Relaxed surfaces of TiNb2C3 (C2/m)

Miller indices refer to the conventional cell with roughly a = 5.4 Å, b = 9.4 Å, c = 5.4 Å, beta = 109.3°. A slab's termination, or an adsorbate's site, needn't be the most stable one. Unless it was free, the lattice is the bulk crystal's, which may come from another functional.

A (131) slab (30 C, 20 Nb and 10 Ti atoms), relaxed in r2SCAN:
60
Lattice="7.0108 0 0 -2.8009 8.4109 0 0 0 23.6916" pbc="T T F"
C 2.113 0.709 7.378
C 6.298 2.108 7.396
C 3.527 3.494 7.399
C 0.697 4.893 7.4
C 4.911 6.29 7.379
C 2.114 7.724 7.401
Nb 6.997 0.004 7.534
Ti 4.219 1.405 7.538
Nb 1.405 2.808 7.536
Ti -1.394 4.195 7.537
Nb 2.815 5.603 7.543
Nb 0.008 7.001 7.545
C 4.218 1.37 9.591
C 1.4 2.827 9.621
C -1.373 4.217 9.6
C 2.782 5.619 9.596
C 0.039 6.991 9.596
C 4.198 8.397 9.605
Nb 2.134 0.72 9.68
Nb 6.284 2.123 9.68
Nb 3.531 3.48 9.68
Ti 0.696 4.888 9.674
Nb -2.082 6.275 9.662
Ti 2.098 7.731 9.677
C 2.065 0.721 11.837
Nb 4.209 1.401 11.846
Ti 1.406 2.812 11.841
C 0.717 4.876 11.815
Nb 2.809 5.606 11.846
Nb -0.008 6.997 11.805
C 2.136 7.719 11.813
C -0.656 2.081 11.854
C 3.482 3.494 11.879
Nb -1.385 4.216 11.886
C -2.11 6.337 11.876
Ti 4.212 8.401 11.851
Nb 2.135 0.679 14.012
Nb 6.285 2.082 14.012
Ti 3.52 3.482 14.015
Nb 0.69 4.938 14.029
Ti -2.089 6.324 14.018
Nb 2.087 7.733 14.011
C 4.2 1.432 14.1
C 1.42 2.815 14.087
C 5.579 4.222 14.095
C 2.836 5.594 14.095
C -0.02 6.996 14.092
C -2.792 8.386 14.071
Nb -1.401 4.211 16.147
Nb 2.803 5.61 16.148
Ti 4.2 1.397 16.153
Nb 1.422 2.798 16.158
Ti 0.001 7.018 16.155
Nb -2.797 8.405 16.156
C 2.121 0.694 16.296
C 6.306 2.092 16.314
C 3.504 3.489 16.291
C 0.707 4.922 16.313
C -2.089 6.319 16.291
C 2.091 7.719 16.293

A (10-1) slab (30 C, 20 Nb and 10 Ti atoms), relaxed in r2SCAN:
60
Lattice="6.2706 0 0 0 9.408 0 0 0 23.6901" pbc="T T F"
C 0.017 0 7.385
C 3.12 0 7.407
C 0.002 3.124 7.408
C 3.128 3.123 7.377
C 0.002 6.284 7.408
C 3.128 6.285 7.377
Ti 1.559 1.564 7.537
Nb 4.704 1.57 7.534
Nb 1.563 4.704 7.548
Nb 4.712 4.704 7.545
Ti 1.559 7.844 7.537
Nb 4.704 7.838 7.534
C 1.547 1.586 9.591
C 4.715 1.584 9.616
C 1.532 4.704 9.607
C 4.728 4.704 9.594
C 1.547 7.822 9.591
C 4.715 7.824 9.616
Nb 0.023 0 9.673
Nb 3.111 0 9.688
Ti 0.013 3.124 9.678
Nb 3.113 3.106 9.666
Ti 0.013 6.284 9.678
Nb 3.113 6.302 9.666
C 3.175 0 11.836
Nb 1.567 1.591 11.845
Ti 4.702 1.58 11.845
C 6.246 3.117 11.813
Nb 1.567 4.704 11.845
Nb 4.702 4.704 11.845
C 6.246 6.291 11.813
Nb 1.567 7.817 11.845
Ti 4.702 7.828 11.845
C 6.229 0 11.854
C 3.158 3.117 11.877
C 3.158 6.291 11.877
Nb 0.023 0 14.002
Nb 3.111 0 14.017
Nb 0.021 3.106 14.024
Ti 3.121 3.124 14.012
Nb 0.021 6.302 14.024
Ti 3.121 6.284 14.012
C 1.587 1.586 14.099
C 4.689 1.584 14.074
C 1.602 4.704 14.083
C 4.676 4.704 14.096
C 1.587 7.822 14.099
C 4.689 7.824 14.074
Nb 1.571 4.704 16.142
Nb 4.692 4.704 16.145
Ti 1.575 1.564 16.153
Nb 4.7 1.57 16.156
Ti 1.575 7.844 16.153
Nb 4.7 7.838 16.156
C 0.014 0 16.283
C 3.117 0 16.305
C 0.006 3.123 16.314
C 3.132 3.124 16.282
C 0.006 6.285 16.314
C 3.132 6.284 16.282
